Relaxed surfaces of CuBe3Zn2 (R-3m)

Miller indices refer to the conventional cell with roughly a = 4.4 Å, c = 11.1 Å. A slab's termination, or an adsorbate's site, needn't be the most stable one. Unless it was free, the lattice is the bulk crystal's, which may come from another functional.

A (0001) slab (6 Be, 2 Cu and 4 Zn atoms), relaxed in RPBE with the first 6 atoms held:
12
Lattice="4.5068 0 0 -2.2534 3.903 0 0 0 20.2604" pbc="T T F"
Be 1.127 0.65 9.436
Be 3.38 0.65 9.436
Be 2.253 2.602 9.436
Zn 0 2.602 10.824
Cu 0 0 11.313
Zn 2.253 1.301 11.802
Zn 0 0 7.251
Cu 2.253 1.301 7.513
Zn 0 2.602 8.009
Be 0 1.341 13.121
Be -1.092 3.232 13.121
Be 1.092 3.232 13.121

A (0001) slab (6 Be, 2 Cu and 4 Zn atoms), relaxed in RPBE with the first 6 atoms held:
12
Lattice="4.5068 0 0 -2.2534 3.903 0 0 0 20.2604" pbc="T T F"
Zn 0 0 6.001
Cu 2.253 1.301 6.263
Zn 0 2.602 6.759
Be 1.127 0.65 8.186
Be 3.38 0.65 8.186
Be 2.253 2.602 8.186
Zn 0 2.602 9.552
Cu 0 0 10.063
Zn 2.253 1.301 10.872
Be 0 1.343 11.904
Be -1.09 3.232 11.904
Be 1.09 3.232 11.904

A (0001) slab with Cl added as an adsorbate (18 Be, 1 Cl, 6 Cu and 12 Zn atoms), relaxed in RPBE with the first 18 atoms held:
37
Lattice="0 7.806 0 -6.7602 3.903 0 0 0 20.2604" pbc="T T F"
Zn 0 0 6.001
Zn -2.253 3.903 6.001
Zn -4.507 7.806 6.001
Cu -2.253 1.301 6.263
Cu -4.507 5.204 6.263
Cu 0 5.204 6.263
Zn -4.507 2.602 6.759
Zn 0 2.602 6.759
Zn -2.253 6.505 6.759
Be -1.127 0.65 8.186
Be -2.253 2.602 8.186
Be -5.633 4.553 8.186
Be -3.38 4.553 8.186
Be -1.127 4.553 8.186
Be -4.507 6.505 8.186
Be 0 6.505 8.186
Be -5.633 8.456 8.186
Be -3.38 8.456 8.186
Zn -4.506 2.601 9.508
Zn 0 2.603 9.508
Zn -2.255 6.504 9.508
Cu -2.253 3.903 10.032
Cu -4.507 7.806 10.032
Cu 0 0 10.133
Zn -2.232 1.289 10.846
Zn -4.528 5.192 10.846
Zn 0 5.229 10.846
Be -3.381 3.204 11.867
Be -1.084 3.276 11.867
Be -2.295 5.229 11.867
Be -3.379 7.107 11.867
Be -5.676 7.179 11.867
Be -4.465 9.132 11.867
Be 0 1.372 12.003
Be -5.572 3.217 12.003
Be -1.189 7.12 12.003
Cl 0 0 13.677

A (0001) slab with Cl added as an adsorbate (18 Be, 1 Cl, 6 Cu and 12 Zn atoms), relaxed in RPBE with the first 18 atoms held:
37
Lattice="0 7.806 0 -6.7602 3.903 0 0 0 20.2604" pbc="T T F"
Zn 0 0 6.001
Zn -2.253 3.903 6.001
Zn -4.507 7.806 6.001
Cu -2.253 1.301 6.263
Cu -4.507 5.204 6.263
Cu 0 5.204 6.263
Zn -4.507 2.602 6.759
Zn 0 2.602 6.759
Zn -2.253 6.505 6.759
Be -1.127 0.65 8.186
Be -2.253 2.602 8.186
Be -5.633 4.553 8.186
Be -3.38 4.553 8.186
Be -1.127 4.553 8.186
Be -4.507 6.505 8.186
Be 0 6.505 8.186
Be -5.633 8.456 8.186
Be -3.38 8.456 8.186
Zn 0 2.602 9.528
Zn -2.253 6.505 9.528
Zn -4.507 2.602 9.653
Cu -0.029 0.017 10.04
Cu -2.224 3.92 10.04
Cu -4.507 7.772 10.04
Zn -2.264 1.307 10.803
Zn -4.507 5.192 10.803
Zn -6.75 9.113 10.803
Be -0.048 1.356 11.88
Be -5.686 3.283 11.907
Be -3.328 3.283 11.907
Be -1.055 3.266 11.88
Be -2.206 5.259 11.88
Be -5.658 7.086 11.88
Be -3.356 7.086 11.88
Be -1.199 7.169 11.88
Be -4.507 9.047 11.907
Cl -4.507 2.602 13.543

A (0001) slab with OH added as an adsorbate (18 Be, 6 Cu, 1 H, 1 O and 12 Zn atoms), relaxed in RPBE with the first 18 atoms held:
38
Lattice="0 7.806 0 -6.7602 3.903 0 0 0 20.2604" pbc="T T F"
Zn 0 0 6.001
Zn -2.253 3.903 6.001
Zn -4.507 7.806 6.001
Cu -2.253 1.301 6.263
Cu -4.507 5.204 6.263
Cu 0 5.204 6.263
Zn -4.507 2.602 6.759
Zn 0 2.602 6.759
Zn -2.253 6.505 6.759
Be -1.127 0.65 8.186
Be -2.253 2.602 8.186
Be -5.633 4.553 8.186
Be -3.38 4.553 8.186
Be -1.127 4.553 8.186
Be -4.507 6.505 8.186
Be 0 6.505 8.186
Be -5.633 8.456 8.186
Be -3.38 8.456 8.186
Zn -4.505 2.601 9.524
Zn 0 2.604 9.524
Zn -2.255 6.504 9.524
Cu -2.253 3.903 10.043
Cu -4.507 7.806 10.043
Cu 0 0 10.104
Zn -2.236 1.291 10.816
Zn -4.524 5.194 10.816
Zn 0 5.224 10.816
Be -3.381 3.206 11.893
Be -1.086 3.275 11.893
Be -2.293 5.228 11.894
Be -3.379 7.109 11.894
Be -5.674 7.178 11.893
Be -4.467 9.131 11.893
Be 0 1.36 12.012
Be -5.582 3.223 12.012
Be -1.178 7.126 12.012
O 0 0 13.067
H 0 0 14.04
